Relaxed surfaces of Ca3Au (Pnma)

Miller indices refer to the conventional cell with roughly a = 7.8 Å, b = 10.0 Å, c = 6.8 Å. A slab's termination, or an adsorbate's site, needn't be the most stable one. Unless it was free, the lattice is the bulk crystal's, which may come from another functional.

A (010) slab (8 Au and 24 Ca atoms), relaxed in r2SCAN:
32
Lattice="6.8315 0 0 0 7.7649 0 0 0 33.5918" pbc="T T F"
Ca 2.187 1.208 7.669
Ca 1.229 5.09 7.669
Ca 5.73 0.273 9.168
Ca 4.517 4.156 9.168
Au 0.393 2.87 9.515
Au 3.023 6.752 9.515
Ca 2.32 1.353 11.244
Ca 1.096 5.235 11.244
Ca 5.721 2.517 12.396
Ca 4.526 6.4 12.396
Au 3.752 0.953 14.223
Au 6.496 4.835 14.223
Ca 2.413 3.59 14.368
Ca 1.003 7.473 14.368
Ca 5.696 2.544 16.078
Ca 4.551 6.426 16.078
Ca 2.28 1.339 17.514
Ca 1.136 5.221 17.514
Ca 5.829 0.292 19.224
Ca 4.419 4.175 19.224
Au 0.336 2.93 19.369
Au 3.08 6.812 19.369
Ca 2.305 1.365 21.196
Ca 1.11 5.247 21.196
Ca 5.735 2.53 22.348
Ca 4.512 6.412 22.348
Au 3.808 1.013 24.077
Au 6.439 4.895 24.077
Ca 2.315 3.609 24.424
Ca 1.101 7.492 24.424
Ca 5.603 2.675 25.923
Ca 4.645 6.557 25.923

A (031) slab (16 Au and 48 Ca atoms), relaxed in r2SCAN:
64
Lattice="7.7649 0 0 0 22.7762 0 0 0 25.7353" pbc="T T F"
Ca 6.546 4.585 7.962
Ca 7.507 8.368 7.99
Ca 5.102 15.973 7.962
Ca 4.14 19.756 7.99
Au 4.967 9.77 8.196
Au 6.68 21.158 8.196
Ca 5.27 0.946 8.287
Ca 6.378 12.334 8.287
Ca 2.446 3.627 8.362
Ca 1.437 15.015 8.362
Ca 3.561 7.223 8.545
Ca 0.322 18.611 8.545
Ca 2.546 11.222 8.88
Ca 1.336 22.61 8.88
Au 0.949 6.079 9.422
Au 2.934 17.467 9.422
Au 4.827 3.517 10.124
Au 6.821 14.906 10.124
Ca 7.45 2.414 11.075
Ca 5.26 9.733 11.075
Ca 4.198 13.802 11.075
Ca 6.387 21.121 11.075
Ca 6.352 6.097 11.258
Ca 5.296 17.485 11.258
Ca 1.356 8.657 11.43
Ca 2.526 20.045 11.43
Ca 3.574 1.171 11.589
Ca 0.308 12.559 11.589
Ca 2.593 5.036 11.684
Ca 1.29 16.424 11.684
Au 2.928 11.298 12.202
Au 0.955 22.686 12.202
Au 6.81 8.76 13.533
Au 4.837 20.148 13.533
Ca 5.172 3.633 14.051
Ca 4.191 7.499 14.146
Ca 6.475 15.021 14.051
Ca 7.457 18.887 14.146
Ca 6.409 0.013 14.305
Ca 5.238 11.401 14.305
Ca 1.413 2.573 14.477
Ca 2.469 13.961 14.477
Ca 0.315 6.256 14.661
Ca 1.377 10.325 14.66
Ca 3.567 17.644 14.661
Ca 2.505 21.713 14.66
Au 2.938 5.152 15.611
Au 0.944 16.54 15.611
Au 6.816 2.591 16.313
Au 4.831 13.979 16.313
Ca 6.428 8.836 16.856
Ca 5.219 20.224 16.856
Ca 4.204 1.447 17.19
Ca 7.443 12.835 17.19
Ca 5.319 5.042 17.374
Ca 2.495 7.724 17.448
Ca 6.328 16.431 17.374
Ca 1.387 19.112 17.448
Au 1.085 10.288 17.54
Au 2.798 21.676 17.54
Ca 0.257 0.302 17.745
Ca 3.625 11.69 17.745
Ca 1.219 4.085 17.773
Ca 2.663 15.473 17.773

A (021) slab (12 Au and 36 Ca atoms), relaxed in r2SCAN:
48
Lattice="7.7649 0 0 0 16.894 0 0 0 26.7007" pbc="T T F"
Ca 6.578 16.788 7.38
Ca 3.384 2.08 7.758
Ca 2.406 15.533 8.093
Ca 5.418 13.13 8.405
Au 6.721 10.535 8.841
Ca 4.191 9.111 8.854
Au 0.934 1.087 9.009
Ca 1.393 12.037 9.309
Ca 5.028 5.285 9.532
Ca 0.344 8.045 9.543
Au 4.838 16.015 9.649
Ca 1.312 4.248 10.017
Ca 6.244 1.855 10.465
Au 2.933 7.114 10.618
Ca 7.492 15.18 10.858
Ca 2.7 0.783 11.258
Ca 3.67 13.924 11.613
Ca 6.442 11.016 11.684
Au 6.782 4.738 11.965
Ca 2.562 9.993 12.196
Ca 5.309 7.486 12.422
Au 1.005 12.844 12.436
Ca 4.161 3.765 13.026
Ca 1.334 6.453 12.967
Ca 0.278 2.557 13.675
Ca 5.217 16.763 13.734
Au 4.887 10.373 14.265
Ca 1.427 15.73 14.279
Ca 6.444 13.223 14.505
Au 2.899 1.584 14.736
Ca 2.56 12.2 15.017
Ca 7.552 9.293 15.088
Ca 6.583 5.539 15.443
Ca 3.609 8.036 15.842
Au 6.816 16.103 16.083
Ca 2.362 4.468 16.236
Ca 5.195 2.074 16.683
Au 0.956 7.202 17.052
Ca 1.146 1.037 17.169
Ca 4.227 15.171 17.157
Ca 5.276 11.179 17.391
Au 4.816 5.236 17.691
Ca 0.308 14.105 17.846
Au 2.839 12.682 17.86
Ca 1.535 10.086 18.295
Ca 6.288 7.684 18.608
Ca 7.266 4.243 18.942
Ca 2.695 6.429 19.321

A (101) slab (12 Au and 36 Ca atoms), relaxed in r2SCAN with the first 20 atoms held:
48
Lattice="9.9363 0 0 0 10.3423 0 0 0 30.1353" pbc="T T F"
Ca 7.452 9.893 12.367
Ca 5.619 6.373 12.639
Ca 9.286 6.373 12.639
Ca 2.484 4.294 12.744
Au 2.484 1.438 13.503
Au 2.484 7.04 13.992
Ca 5.619 2.696 14.337
Ca 9.286 2.696 14.337
Ca 0.65 9.524 14.416
Ca 4.318 9.524 14.416
Au 7.452 5.18 14.761
Au 7.452 0.439 15.25
Ca 7.452 7.926 16.009
Ca 0.65 5.847 16.114
Ca 4.318 5.847 16.114
Ca 2.484 2.327 16.386
Ca 7.452 4.063 17.496
Ca 5.619 0.543 17.768
Ca 9.286 0.543 17.768
Ca 2.484 8.806 17.873
Ca 5.502 1.817 7.635
Ca 9.402 1.817 7.635
Ca 2.484 10.039 7.767
Au 2.484 7.308 8.731
Au 2.484 2.472 8.797
Ca 5.606 8.497 9.188
Ca 9.299 8.497 9.188
Ca 0.622 4.995 9.269
Ca 4.346 4.995 9.269
Au 7.452 0.642 9.567
Au 7.452 6.289 10.195
Ca 7.452 3.388 10.823
Ca 0.671 1.344 10.98
Ca 4.297 1.344 10.98
Ca 2.484 8.247 11.368
Au 2.484 5.921 18.659
Au 2.484 1.187 19.167
Ca 5.562 7.201 19.259
Ca 9.342 7.201 19.259
Ca 0.639 3.714 19.651
Ca 4.329 3.714 19.651
Au 7.452 9.626 20.096
Au 7.452 5.052 20.248
Ca 7.452 2.16 21.041
Ca 0.521 10.243 21.134
Ca 4.447 10.243 21.134
Ca 2.484 6.826 21.453
Ca 7.452 7.423 22.217
